Relaxed structures from a DFT study of Cl2 adsorbed on TiN(111), with a full layer of O in the places of the next N, and H on one O in three

They can include metastable forms and reference structures, such as a clean host or a free molecule. Learned potentials proposed many of the starting structures, and made any amorphous part.

A slab (Cl2H4N36O24Ti48), relaxed in r2SCAN+rVV10 with the first 48 atoms held:
114
Lattice="10.3475 0 0 -5.1737 8.9612 0 0 0 27" pbc="T T F"
O 1.725 0 5
O 6.898 0 5
O -0.862 1.494 5
O 4.311 1.494 5
O 1.725 2.987 5
O 6.898 2.987 5
O -0.862 4.481 5
O 4.311 4.481 5
O -3.449 5.974 5
O 1.725 5.974 5
O -0.862 7.468 5
O 4.311 7.468 5
Ti 3.449 0 5.95
Ti 8.623 0 5.95
Ti 0.862 1.494 5.95
Ti 6.036 1.494 5.95
Ti -1.725 2.987 5.95
Ti 3.449 2.987 5.95
Ti 0.862 4.481 5.95
Ti 6.036 4.481 5.95
Ti -1.725 5.974 5.95
Ti 3.449 5.974 5.95
Ti -4.311 7.468 5.95
Ti 0.862 7.468 5.95
N 0 0 7.17
N 5.174 0 7.17
N 2.587 1.494 7.17
N 7.761 1.494 7.17
N 0 2.987 7.17
N 5.174 2.987 7.17
N -2.587 4.481 7.17
N 2.587 4.481 7.17
N 0 5.974 7.17
N 5.174 5.974 7.17
N -2.587 7.468 7.17
N 2.587 7.468 7.17
Ti 1.725 0 8.389
Ti 6.898 0 8.389
Ti -0.862 1.494 8.389
Ti 4.311 1.494 8.389
Ti 1.725 2.987 8.389
Ti 6.898 2.987 8.389
Ti -0.862 4.481 8.389
Ti 4.311 4.481 8.389
Ti -3.449 5.974 8.389
Ti 1.725 5.974 8.389
Ti -0.862 7.468 8.389
Ti 4.311 7.468 8.389
N 0.864 1.495 9.613
N 6.037 1.495 9.613
N -1.716 2.987 9.612
N 3.457 2.987 9.614
N 0.864 4.48 9.613
N 6.037 4.48 9.613
N -1.727 5.977 9.612
N 3.446 5.976 9.613
N 0.859 7.469 9.613
N 6.033 7.468 9.613
N -1.727 8.96 9.611
N 3.446 8.959 9.61
Ti -0.003 0.007 10.824
Ti 5.169 0.008 10.826
Ti 2.59 1.5 10.841
Ti 7.764 1.5 10.837
Ti 0.016 2.987 10.837
Ti 5.189 2.987 10.835
Ti -2.582 4.472 10.831
Ti 2.591 4.472 10.836
Ti -0.005 5.968 10.819
Ti 5.167 5.968 10.82
Ti -2.596 7.469 10.839
Ti 2.577 7.469 10.838
N -0.861 1.494 12.066
N 4.311 1.493 12.071
N 1.707 2.989 12.065
N 6.879 2.989 12.062
N -0.862 4.482 12.067
N 4.31 4.482 12.07
N -3.443 5.982 12.055
N 1.732 5.982 12.059
N -0.858 7.468 12.066
N 4.316 7.466 12.064
N -3.44 8.953 12.06
N 1.732 8.953 12.057
Ti 0.895 1.435 13.243
Ti 6.069 1.435 13.244
Ti 3.377 2.989 13.244
Ti 8.549 2.99 13.239
Ti 0.902 4.547 13.247
Ti 6.076 4.548 13.247
Ti 3.458 0.013 13.322
Ti 8.635 0.02 13.306
Ti -1.704 5.971 13.312
Ti 3.466 5.975 13.326
Ti -4.317 7.482 13.3
Ti 0.857 7.478 13.303
O 2.59 1.489 14.249
O 7.765 1.491 14.239
O -2.582 4.483 14.239
O 2.591 4.485 14.248
O -0.004 5.973 14.245
O 5.171 5.973 14.242
O -0.005 8.956 14.248
O 5.167 8.955 14.246
O -2.589 7.456 14.256
O 2.587 7.466 14.256
O -0.003 2.987 14.379
O 5.178 2.989 14.38
H -0.026 2.979 15.344
H 5.193 2.992 15.346
H -2.923 6.89 16.09
H 2.477 8.03 16.101
Cl -3.251 6.325 17.205
Cl 2.368 8.644 17.234

A slab (Cl2H4N36O24Ti48), relaxed in r2SCAN+rVV10 with the first 48 atoms held:
114
Lattice="10.3475 0 0 -5.1737 8.9612 0 0 0 27" pbc="T T F"
O 1.725 0 5
O 6.898 0 5
O -0.862 1.494 5
O 4.311 1.494 5
O 1.725 2.987 5
O 6.898 2.987 5
O -0.862 4.481 5
O 4.311 4.481 5
O -3.449 5.974 5
O 1.725 5.974 5
O -0.862 7.468 5
O 4.311 7.468 5
Ti 3.449 0 5.95
Ti 8.623 0 5.95
Ti 0.862 1.494 5.95
Ti 6.036 1.494 5.95
Ti -1.725 2.987 5.95
Ti 3.449 2.987 5.95
Ti 0.862 4.481 5.95
Ti 6.036 4.481 5.95
Ti -1.725 5.974 5.95
Ti 3.449 5.974 5.95
Ti -4.311 7.468 5.95
Ti 0.862 7.468 5.95
N 0 0 7.17
N 5.174 0 7.17
N 2.587 1.494 7.17
N 7.761 1.494 7.17
N 0 2.987 7.17
N 5.174 2.987 7.17
N -2.587 4.481 7.17
N 2.587 4.481 7.17
N 0 5.974 7.17
N 5.174 5.974 7.17
N -2.587 7.468 7.17
N 2.587 7.468 7.17
Ti 1.725 0 8.389
Ti 6.898 0 8.389
Ti -0.862 1.494 8.389
Ti 4.311 1.494 8.389
Ti 1.725 2.987 8.389
Ti 6.898 2.987 8.389
Ti -0.862 4.481 8.389
Ti 4.311 4.481 8.389
Ti -3.449 5.974 8.389
Ti 1.725 5.974 8.389
Ti -0.862 7.468 8.389
Ti 4.311 7.468 8.389
N 0.864 1.495 9.612
N 6.037 1.495 9.613
N -1.717 2.987 9.613
N 3.457 2.988 9.612
N 0.863 4.48 9.614
N 6.038 4.48 9.614
N -1.727 5.976 9.613
N 3.446 5.977 9.613
N 0.859 7.468 9.613
N 6.033 7.469 9.612
N -1.727 8.959 9.611
N 3.446 8.959 9.611
Ti -0.003 0.006 10.823
Ti 5.171 0.006 10.825
Ti 2.59 1.501 10.836
Ti 7.763 1.501 10.839
Ti 0.014 2.987 10.836
Ti 5.188 2.987 10.837
Ti -2.582 4.471 10.835
Ti 2.591 4.472 10.833
Ti -0.006 5.969 10.823
Ti 5.169 5.969 10.82
Ti -2.597 7.468 10.838
Ti 2.576 7.469 10.838
N -0.862 1.494 12.067
N 4.312 1.494 12.067
N 1.706 2.989 12.062
N 6.88 2.989 12.064
N -0.864 4.482 12.071
N 4.311 4.481 12.068
N -3.442 5.983 12.059
N 1.73 5.983 12.058
N -0.856 7.465 12.067
N 4.318 7.467 12.064
N -3.442 8.951 12.057
N 1.732 8.951 12.059
Ti 0.896 1.435 13.24
Ti 6.07 1.436 13.242
Ti 3.374 2.989 13.242
Ti 8.549 2.99 13.244
Ti 0.901 4.546 13.246
Ti 6.075 4.547 13.246
Ti 3.462 0.019 13.305
Ti 8.633 0.018 13.308
Ti -1.708 5.974 13.323
Ti 3.466 5.968 13.311
Ti -4.316 7.478 13.313
Ti 0.861 7.48 13.314
O 2.589 1.491 14.239
O 7.764 1.489 14.247
O -2.583 4.484 14.247
O 2.591 4.483 14.245
O -0.003 5.973 14.248
O 5.17 5.974 14.242
O -0.006 8.956 14.247
O 5.169 8.956 14.244
O -2.589 7.465 14.255
O 2.589 7.461 14.253
O 0.001 2.984 14.38
O 5.17 2.987 14.379
H 0.004 2.962 15.345
H 5.153 2.978 15.345
H 3.103 7.45 16.101
H -2.632 8.039 16.125
Cl 3.718 7.447 17.239
Cl -2.545 8.671 17.249

A slab (Cl2H4N36O24Ti48), relaxed in r2SCAN+rVV10 with the first 48 atoms held:
114
Lattice="10.3475 0 0 -5.1737 8.9612 0 0 0 27" pbc="T T F"
O 1.725 0 5
O 6.898 0 5
O -0.862 1.494 5
O 4.311 1.494 5
O 1.725 2.987 5
O 6.898 2.987 5
O -0.862 4.481 5
O 4.311 4.481 5
O -3.449 5.974 5
O 1.725 5.974 5
O -0.862 7.468 5
O 4.311 7.468 5
Ti 3.449 0 5.95
Ti 8.623 0 5.95
Ti 0.862 1.494 5.95
Ti 6.036 1.494 5.95
Ti -1.725 2.987 5.95
Ti 3.449 2.987 5.95
Ti 0.862 4.481 5.95
Ti 6.036 4.481 5.95
Ti -1.725 5.974 5.95
Ti 3.449 5.974 5.95
Ti -4.311 7.468 5.95
Ti 0.862 7.468 5.95
N 0 0 7.17
N 5.174 0 7.17
N 2.587 1.494 7.17
N 7.761 1.494 7.17
N 0 2.987 7.17
N 5.174 2.987 7.17
N -2.587 4.481 7.17
N 2.587 4.481 7.17
N 0 5.974 7.17
N 5.174 5.974 7.17
N -2.587 7.468 7.17
N 2.587 7.468 7.17
Ti 1.725 0 8.389
Ti 6.898 0 8.389
Ti -0.862 1.494 8.389
Ti 4.311 1.494 8.389
Ti 1.725 2.987 8.389
Ti 6.898 2.987 8.389
Ti -0.862 4.481 8.389
Ti 4.311 4.481 8.389
Ti -3.449 5.974 8.389
Ti 1.725 5.974 8.389
Ti -0.862 7.468 8.389
Ti 4.311 7.468 8.389
N 0.86 1.498 9.616
N 6.034 1.498 9.616
N -1.721 2.988 9.616
N 3.453 2.988 9.616
N 0.86 4.477 9.614
N 6.034 4.477 9.614
N -1.726 5.978 9.616
N 3.447 5.978 9.616
N -4.306 7.468 9.615
N 0.866 7.468 9.616
N -1.726 8.958 9.613
N 3.447 8.957 9.613
Ti 10.346 -0.001 10.833
Ti 2.585 1.493 10.837
Ti 7.761 1.492 10.838
Ti -2.587 4.48 10.84
Ti 2.586 4.48 10.839
Ti 0 5.973 10.841
Ti 5.173 5.975 10.838
Ti -0.001 8.96 10.84
Ti 0.001 2.988 10.856
Ti 5.175 2.989 10.854
Ti -2.586 7.469 10.856
Ti 2.589 7.47 10.857
N -0.859 1.504 12.064
N 4.316 1.501 12.069
N 1.713 2.991 12.067
N 6.886 2.987 12.071
N -0.856 4.47 12.074
N 4.318 4.47 12.07
N -3.441 5.979 12.067
N 1.729 5.982 12.072
N -0.875 7.468 12.074
N 4.297 7.465 12.065
N 1.727 8.95 12.068
N -3.44 8.951 12.065
Ti 8.656 0.067 13.246
Ti 0.904 1.434 13.237
Ti 5.963 7.462 13.235
Ti 3.49 0.069 13.264
Ti 6.08 1.426 13.254
Ti 3.369 2.985 13.253
Ti 8.544 2.989 13.256
Ti 0.902 4.549 13.266
Ti 6.075 4.553 13.261
Ti -1.685 5.908 13.26
Ti 3.488 5.905 13.255
Ti 0.785 7.468 13.257
O 5.172 -0.001 14.268
O 2.583 1.489 14.264
O 7.763 1.489 14.266
O 2.587 4.476 14.268
O 7.757 4.476 14.268
O -0.001 5.971 14.27
O 5.172 5.974 14.264
O 5.174 8.959 14.269
O 0 2.975 14.387
O 5.172 2.984 14.385
O -2.598 7.47 14.386
O 2.592 7.469 14.387
H 0.006 2.921 15.35
H 5.167 2.979 15.349
H -2.66 7.498 15.349
H 2.623 7.485 15.351
Cl -4.971 8.938 16.678
Cl -4.765 8.92 18.738

A slab (Cl2H4N36O24Ti48), relaxed in r2SCAN+rVV10 with the first 48 atoms held:
114
Lattice="10.3475 0 0 -5.1737 8.9612 0 0 0 27" pbc="T T F"
O 1.725 0 5
O 6.898 0 5
O -0.862 1.494 5
O 4.311 1.494 5
O 1.725 2.987 5
O 6.898 2.987 5
O -0.862 4.481 5
O 4.311 4.481 5
O -3.449 5.974 5
O 1.725 5.974 5
O -0.862 7.468 5
O 4.311 7.468 5
Ti 3.449 0 5.95
Ti 8.623 0 5.95
Ti 0.862 1.494 5.95
Ti 6.036 1.494 5.95
Ti -1.725 2.987 5.95
Ti 3.449 2.987 5.95
Ti 0.862 4.481 5.95
Ti 6.036 4.481 5.95
Ti -1.725 5.974 5.95
Ti 3.449 5.974 5.95
Ti -4.311 7.468 5.95
Ti 0.862 7.468 5.95
N 0 0 7.17
N 5.174 0 7.17
N 2.587 1.494 7.17
N 7.761 1.494 7.17
N 0 2.987 7.17
N 5.174 2.987 7.17
N -2.587 4.481 7.17
N 2.587 4.481 7.17
N 0 5.974 7.17
N 5.174 5.974 7.17
N -2.587 7.468 7.17
N 2.587 7.468 7.17
Ti 1.725 0 8.389
Ti 6.898 0 8.389
Ti -0.862 1.494 8.389
Ti 4.311 1.494 8.389
Ti 1.725 2.987 8.389
Ti 6.898 2.987 8.389
Ti -0.862 4.481 8.389
Ti 4.311 4.481 8.389
Ti -3.449 5.974 8.389
Ti 1.725 5.974 8.389
Ti -0.862 7.468 8.389
Ti 4.311 7.468 8.389
N 0.86 1.497 9.616
N 6.035 1.497 9.616
N -1.721 2.987 9.616
N 3.454 2.987 9.616
N 0.86 4.477 9.613
N 6.034 4.477 9.614
N -1.727 5.979 9.616
N 3.448 5.978 9.616
N -4.308 7.469 9.616
N 0.867 7.468 9.615
N -1.727 8.958 9.613
N 3.447 8.958 9.614
Ti 10.347 -0.001 10.841
Ti 2.586 1.492 10.839
Ti 7.761 1.493 10.84
Ti -2.585 4.481 10.84
Ti 2.586 4.479 10.837
Ti -0.002 5.973 10.833
Ti 5.172 5.974 10.839
Ti 0 8.959 10.837
Ti 0.001 2.991 10.858
Ti 5.176 2.989 10.854
Ti -2.586 7.469 10.856
Ti 2.588 7.47 10.855
N -0.858 1.501 12.073
N 4.316 1.502 12.069
N 1.714 2.983 12.067
N 6.886 2.988 12.071
N -0.858 4.468 12.066
N 4.318 4.47 12.071
N -3.447 5.983 12.067
N 1.732 5.981 12.063
N -0.877 7.47 12.065
N 4.298 7.468 12.074
N -3.443 8.95 12.072
N 1.734 8.954 12.067
Ti 0.903 4.542 13.243
Ti -1.69 5.908 13.242
Ti 0.79 7.476 13.234
Ti 3.49 0.071 13.262
Ti 8.662 0.067 13.27
Ti 0.901 1.427 13.256
Ti 6.075 1.424 13.253
Ti 3.368 2.992 13.253
Ti 8.544 2.987 13.255
Ti 6.08 4.55 13.261
Ti 3.49 5.907 13.258
Ti 5.959 7.469 13.257
O 2.587 1.491 14.267
O 7.757 1.492 14.269
O -2.586 4.479 14.267
O 2.583 4.48 14.264
O 0.002 5.973 14.271
O 5.172 5.969 14.268
O -0.002 8.956 14.262
O 5.173 8.959 14.27
O 0 2.992 14.386
O 5.171 2.984 14.385
O -2.582 7.462 14.386
O 2.575 7.459 14.384
H 0.008 3.025 15.35
H 5.167 2.978 15.348
H 2.491 7.412 15.345
H -2.553 7.442 15.35
Cl 0.36 6.166 16.667
Cl 0.713 6.35 18.701

A slab (Cl2H4N36O24Ti48), relaxed in r2SCAN+rVV10 with the first 48 atoms held:
114
Lattice="10.3475 0 0 -5.1737 8.9612 0 0 0 27" pbc="T T F"
O 1.725 0 5
O 6.898 0 5
O -0.862 1.494 5
O 4.311 1.494 5
O 1.725 2.987 5
O 6.898 2.987 5
O -0.862 4.481 5
O 4.311 4.481 5
O -3.449 5.974 5
O 1.725 5.974 5
O -0.862 7.468 5
O 4.311 7.468 5
Ti 3.449 0 5.95
Ti 8.623 0 5.95
Ti 0.862 1.494 5.95
Ti 6.036 1.494 5.95
Ti -1.725 2.987 5.95
Ti 3.449 2.987 5.95
Ti 0.862 4.481 5.95
Ti 6.036 4.481 5.95
Ti -1.725 5.974 5.95
Ti 3.449 5.974 5.95
Ti -4.311 7.468 5.95
Ti 0.862 7.468 5.95
N 0 0 7.17
N 5.174 0 7.17
N 2.587 1.494 7.17
N 7.761 1.494 7.17
N 0 2.987 7.17
N 5.174 2.987 7.17
N -2.587 4.481 7.17
N 2.587 4.481 7.17
N 0 5.974 7.17
N 5.174 5.974 7.17
N -2.587 7.468 7.17
N 2.587 7.468 7.17
Ti 1.725 0 8.389
Ti 6.898 0 8.389
Ti -0.862 1.494 8.389
Ti 4.311 1.494 8.389
Ti 1.725 2.987 8.389
Ti 6.898 2.987 8.389
Ti -0.862 4.481 8.389
Ti 4.311 4.481 8.389
Ti -3.449 5.974 8.389
Ti 1.725 5.974 8.389
Ti -0.862 7.468 8.389
Ti 4.311 7.468 8.389
N 3.45 0.006 9.619
N 0.864 1.502 9.619
N 6.031 1.497 9.613
N 3.453 2.988 9.61
N 8.608 2.988 9.596
N 0.865 4.474 9.617
N 6.028 4.478 9.611
N -1.723 5.984 9.621
N 3.45 5.968 9.62
N -4.295 7.486 9.601
N 0.879 7.451 9.603
N 3.451 8.954 9.62
Ti 0.025 0.01 10.844
Ti 7.749 1.493 10.825
Ti -0.057 2.992 10.817
Ti 7.749 4.48 10.822
Ti 0.021 5.963 10.846
Ti 5.201 6.017 10.792
Ti 0.028 8.917 10.795
Ti 2.605 1.543 10.884
Ti 5.13 2.991 10.89
Ti 2.606 4.434 10.879
Ti 2.594 7.441 10.864
Ti -2.58 7.503 10.867
N 4.339 1.46 12.022
N 1.666 2.989 12.021
N 6.886 2.987 12.048
N 4.338 4.513 12.024
N -0.861 1.508 12.064
N -0.859 4.467 12.066
N -3.451 5.988 12.065
N 1.734 5.978 12.073
N -0.871 7.471 12.075
N 4.302 7.466 12.074
N 1.725 8.949 12.068
N -3.437 8.959 12.075
Ti 3.492 0.113 13.218
Ti 0.929 1.485 13.206
Ti 6.015 1.459 13.207
Ti 0.928 4.495 13.21
Ti 6.012 4.522 13.211
Ti 3.494 5.868 13.213
Ti 8.658 0.089 13.264
Ti 8.528 2.996 13.273
Ti -1.685 5.895 13.258
Ti 0.765 7.479 13.284
Ti 5.938 7.468 13.285
O 0.002 0.009 14.241
O 7.737 1.497 14.245
O 7.734 4.475 14.245
O 0.003 5.962 14.24
O 5.178 0.009 14.256
O -0.032 2.986 14.33
O 5.179 5.967 14.255
O 2.621 1.527 14.39
O 5.166 2.986 14.416
O 2.618 4.453 14.392
O -2.587 7.474 14.369
O 2.587 7.46 14.368
H 0.116 2.98 15.306
Ti 3.139 2.992 15.35
H 5.64 2.989 15.273
H -2.573 7.467 15.333
H 2.603 7.455 15.333
Cl 1.408 2.979 16.87
Cl 4.579 3.024 17.152

A slab (Cl2H4N36O24Ti48), relaxed in rev-vdW-DF2 with the first 48 atoms held:
114
Lattice="10.362 0 0 -5.181 8.9737 0 0 0 27.0378" pbc="T T F"
O 1.727 0 5.007
O 6.908 0 5.007
O -0.863 1.496 5.007
O 4.317 1.496 5.007
O 1.727 2.991 5.007
O 6.908 2.991 5.007
O -0.863 4.487 5.007
O 4.317 4.487 5.007
O -3.454 5.982 5.007
O 1.727 5.982 5.007
O -0.863 7.479 5.007
O 4.317 7.479 5.007
Ti 3.454 0 5.958
Ti 8.635 0 5.958
Ti 0.863 1.496 5.958
Ti 6.045 1.496 5.958
Ti -1.727 2.991 5.958
Ti 3.454 2.991 5.958
Ti 0.863 4.487 5.958
Ti 6.045 4.487 5.958
Ti -1.727 5.982 5.958
Ti 3.454 5.982 5.958
Ti -4.317 7.479 5.958
Ti 0.863 7.479 5.958
N 0 0 7.18
N 5.181 0 7.18
N 2.591 1.496 7.18
N 7.772 1.496 7.18
N 0 2.991 7.18
N 5.181 2.991 7.18
N -2.591 4.487 7.18
N 2.591 4.487 7.18
N 0 5.982 7.18
N 5.181 5.982 7.18
N -2.591 7.479 7.18
N 2.591 7.479 7.18
Ti 1.727 0 8.401
Ti 6.908 0 8.401
Ti -0.863 1.496 8.401
Ti 4.317 1.496 8.401
Ti 1.727 2.991 8.401
Ti 6.908 2.991 8.401
Ti -0.863 4.487 8.401
Ti 4.317 4.487 8.401
Ti -3.454 5.982 8.401
Ti 1.727 5.982 8.401
Ti -0.863 7.479 8.401
Ti 4.317 7.479 8.401
N 0.862 1.5 9.629
N 6.043 1.5 9.629
N -1.723 2.993 9.629
N 3.458 2.992 9.629
N 0.861 4.484 9.628
N 6.043 4.484 9.627
N -1.728 5.987 9.629
N 3.452 5.987 9.629
N -4.313 7.479 9.629
N 0.867 7.479 9.63
N -1.728 8.97 9.627
N 3.451 8.97 9.627
Ti -0.001 0 10.848
Ti 5.18 -0.001 10.854
Ti 2.589 1.496 10.851
Ti 7.773 1.495 10.853
Ti 0.001 2.993 10.871
Ti 5.183 2.994 10.868
Ti -2.59 4.486 10.854
Ti 2.59 4.488 10.853
Ti -0.001 5.983 10.856
Ti 5.18 5.984 10.852
Ti -2.589 7.48 10.871
Ti 2.592 7.481 10.872
N -0.86 1.506 12.079
N 4.322 1.504 12.084
N 1.716 2.995 12.081
N 6.896 2.992 12.085
N -0.858 4.478 12.089
N 4.324 4.476 12.084
N -3.446 5.987 12.081
N 1.731 5.991 12.086
N -0.876 7.478 12.089
N 4.303 7.476 12.079
N -3.445 8.964 12.078
N 1.73 8.963 12.083
Ti 5.973 7.473 13.249
Ti 3.494 0.069 13.281
Ti 8.668 0.066 13.264
Ti 0.904 1.437 13.254
Ti 6.088 1.429 13.271
Ti 3.374 2.989 13.27
Ti 8.557 2.992 13.273
Ti 0.903 4.555 13.281
Ti 6.083 4.559 13.278
Ti -1.688 5.918 13.28
Ti 3.493 5.915 13.271
Ti 0.787 7.478 13.275
O 5.179 0 14.293
O 2.586 1.492 14.289
O 7.773 1.491 14.292
O 2.591 4.484 14.293
O 7.768 4.483 14.294
O 0 5.979 14.296
O 5.179 5.983 14.288
O -5.18 8.971 14.298
O 0.001 2.98 14.412
O 5.179 2.989 14.41
O -2.604 7.482 14.409
O 2.597 7.48 14.412
H 0.008 2.933 15.385
H 5.175 2.985 15.384
H -2.687 7.52 15.382
H 2.63 7.495 15.386
Cl -4.901 8.816 16.7
Cl -4.621 8.663 18.777

A slab (Cl2H4N36O24Ti48), relaxed in vdW-DF2 with the first 48 atoms held:
114
Lattice="10.6041 0 0 -5.3021 9.1834 0 0 0 27.6696" pbc="T T F"
O 1.768 0 5.124
O 7.069 0 5.124
O -0.883 1.531 5.124
O 4.418 1.531 5.124
O 1.768 3.061 5.124
O 7.069 3.061 5.124
O -0.883 4.592 5.124
O 4.418 4.592 5.124
O -3.535 6.122 5.124
O 1.768 6.122 5.124
O -0.883 7.653 5.124
O 4.418 7.653 5.124
Ti 3.534 0 6.098
Ti 8.837 0 6.098
Ti 0.883 1.531 6.098
Ti 6.186 1.531 6.098
Ti -1.768 3.061 6.098
Ti 3.534 3.061 6.098
Ti 0.883 4.592 6.098
Ti 6.186 4.592 6.098
Ti -1.768 6.122 6.098
Ti 3.534 6.122 6.098
Ti -4.418 7.653 6.098
Ti 0.883 7.653 6.098
N 0 0 7.348
N 5.302 0 7.348
N 2.651 1.531 7.348
N 7.953 1.531 7.348
N 0 3.061 7.348
N 5.302 3.061 7.348
N -2.651 4.592 7.348
N 2.651 4.592 7.348
N 0 6.122 7.348
N 5.302 6.122 7.348
N -2.651 7.653 7.348
N 2.651 7.653 7.348
Ti 1.768 0 8.597
Ti 7.069 0 8.597
Ti -0.883 1.531 8.597
Ti 4.418 1.531 8.597
Ti 1.768 3.061 8.597
Ti 7.069 3.061 8.597
Ti -0.883 4.592 8.597
Ti 4.418 4.592 8.597
Ti -3.535 6.122 8.597
Ti 1.768 6.122 8.597
Ti -0.883 7.653 8.597
Ti 4.418 7.653 8.597
N 0.886 1.532 9.85
N 6.188 1.532 9.85
N -1.771 6.126 9.849
N 3.531 6.127 9.848
N -1.77 9.18 9.848
N 3.531 9.181 9.848
N -1.758 3.062 9.852
N 3.544 3.062 9.85
N 0.885 4.592 9.85
N 6.188 4.591 9.85
N 0.88 7.654 9.851
N 6.182 7.654 9.851
Ti 5.297 0.009 11.085
Ti 10.597 0.009 11.088
Ti 2.656 1.536 11.102
Ti 7.959 1.537 11.106
Ti 0.023 3.062 11.1
Ti 5.324 3.062 11.104
Ti -2.642 4.584 11.1
Ti 2.659 4.585 11.097
Ti -0.011 6.115 11.083
Ti 5.292 6.115 11.08
Ti -2.663 7.653 11.111
Ti 2.639 7.654 11.112
N 1.773 6.128 12.348
N -0.884 1.53 12.365
N 4.42 1.531 12.361
N 1.748 3.063 12.358
N 7.052 3.063 12.361
N -0.885 4.594 12.364
N 4.419 4.593 12.361
N -3.527 6.128 12.351
N -0.878 7.65 12.358
N 4.424 7.653 12.358
N -3.528 9.178 12.35
N 1.777 9.178 12.353
Ti 3.55 0.021 13.648
Ti 0.92 1.462 13.57
Ti 6.221 1.462 13.569
Ti 3.452 3.065 13.567
Ti 8.757 3.065 13.568
Ti 0.927 4.669 13.571
Ti 6.229 4.669 13.57
Ti -4.424 7.665 13.627
Ti 0.879 7.669 13.627
Ti 8.847 0.014 13.67
Ti -1.746 6.126 13.68
Ti 3.56 6.12 13.658
O 2.657 1.526 14.576
O 7.959 1.526 14.584
O -2.644 4.601 14.582
O 2.658 4.599 14.573
O -0.005 6.122 14.58
O 5.298 6.123 14.581
O -2.649 7.649 14.588
O 2.653 7.643 14.588
O -0.007 9.178 14.583
O 5.295 9.178 14.584
O 0.006 3.064 14.719
O 5.302 3.063 14.718
H 0.016 3.064 15.692
H 5.286 3.061 15.691
H 2.371 7.103 16.578
H -2.857 8.132 16.571
Cl 2.081 6.514 17.697
Cl -3.073 8.686 17.724

A slab (Cl2H4N36O24Ti48), relaxed in rev-vdW-DF2 with the first 48 atoms held:
114
Lattice="10.362 0 0 -5.181 8.9737 0 0 0 27.0378" pbc="T T F"
O 1.727 0 5.007
O 6.908 0 5.007
O -0.863 1.496 5.007
O 4.317 1.496 5.007
O 1.727 2.991 5.007
O 6.908 2.991 5.007
O -0.863 4.487 5.007
O 4.317 4.487 5.007
O -3.454 5.982 5.007
O 1.727 5.982 5.007
O -0.863 7.479 5.007
O 4.317 7.479 5.007
Ti 3.454 0 5.958
Ti 8.635 0 5.958
Ti 0.863 1.496 5.958
Ti 6.045 1.496 5.958
Ti -1.727 2.991 5.958
Ti 3.454 2.991 5.958
Ti 0.863 4.487 5.958
Ti 6.045 4.487 5.958
Ti -1.727 5.982 5.958
Ti 3.454 5.982 5.958
Ti -4.317 7.479 5.958
Ti 0.863 7.479 5.958
N 0 0 7.18
N 5.181 0 7.18
N 2.591 1.496 7.18
N 7.772 1.496 7.18
N 0 2.991 7.18
N 5.181 2.991 7.18
N -2.591 4.487 7.18
N 2.591 4.487 7.18
N 0 5.982 7.18
N 5.181 5.982 7.18
N -2.591 7.479 7.18
N 2.591 7.479 7.18
Ti 1.727 0 8.401
Ti 6.908 0 8.401
Ti -0.863 1.496 8.401
Ti 4.317 1.496 8.401
Ti 1.727 2.991 8.401
Ti 6.908 2.991 8.401
Ti -0.863 4.487 8.401
Ti 4.317 4.487 8.401
Ti -3.454 5.982 8.401
Ti 1.727 5.982 8.401
Ti -0.863 7.479 8.401
Ti 4.317 7.479 8.401
N 3.454 0.006 9.632
N 0.866 1.503 9.632
N 6.039 1.5 9.627
N 3.458 2.992 9.624
N 8.62 2.992 9.61
N 0.866 4.481 9.63
N 6.037 4.484 9.624
N -1.726 5.993 9.633
N 3.455 5.977 9.633
N -4.301 7.496 9.615
N 0.88 7.463 9.616
N 3.456 8.966 9.633
Ti 7.762 1.495 10.841
Ti -0.053 2.996 10.831
Ti 7.762 4.487 10.839
Ti 5.207 6.023 10.81
Ti 0.026 8.932 10.812
Ti 0.022 0.008 10.858
Ti 2.608 1.542 10.895
Ti 5.141 2.995 10.902
Ti 2.608 4.444 10.89
Ti 0.019 5.975 10.86
Ti -2.584 7.509 10.881
Ti 2.597 7.455 10.878
N 4.342 1.467 12.041
N 1.675 2.993 12.039
N 4.342 4.515 12.043
N -0.861 1.511 12.078
N 6.895 2.992 12.063
N -0.859 4.473 12.081
N -3.455 5.996 12.08
N 1.737 5.986 12.088
N -0.874 7.483 12.09
N 4.307 7.476 12.089
N -3.442 8.972 12.089
N 1.727 8.962 12.083
Ti 3.5 0.109 13.236
Ti 0.924 1.488 13.22
Ti 6.025 1.461 13.226
Ti 0.925 4.5 13.225
Ti 6.022 4.529 13.229
Ti 3.501 5.879 13.232
Ti 8.67 0.087 13.281
Ti 8.542 2.999 13.29
Ti -1.688 5.904 13.276
Ti 0.769 7.486 13.299
Ti 5.949 7.479 13.299
O 0.003 0.009 14.268
O 5.184 0.009 14.281
O 7.749 1.499 14.273
O 7.748 4.481 14.272
O 0.003 5.97 14.268
O 5.186 5.975 14.28
O 2.62 1.527 14.413
O -0.03 2.99 14.355
O 5.177 2.992 14.442
O 2.62 4.459 14.414
O -2.591 7.484 14.396
O 2.59 7.471 14.395
H 0.122 2.986 15.343
H 5.651 2.992 15.312
Ti 3.136 2.994 15.384
H -2.579 7.477 15.37
H 2.603 7.467 15.37
Cl 1.403 2.99 16.912
Cl 4.586 3.003 17.186
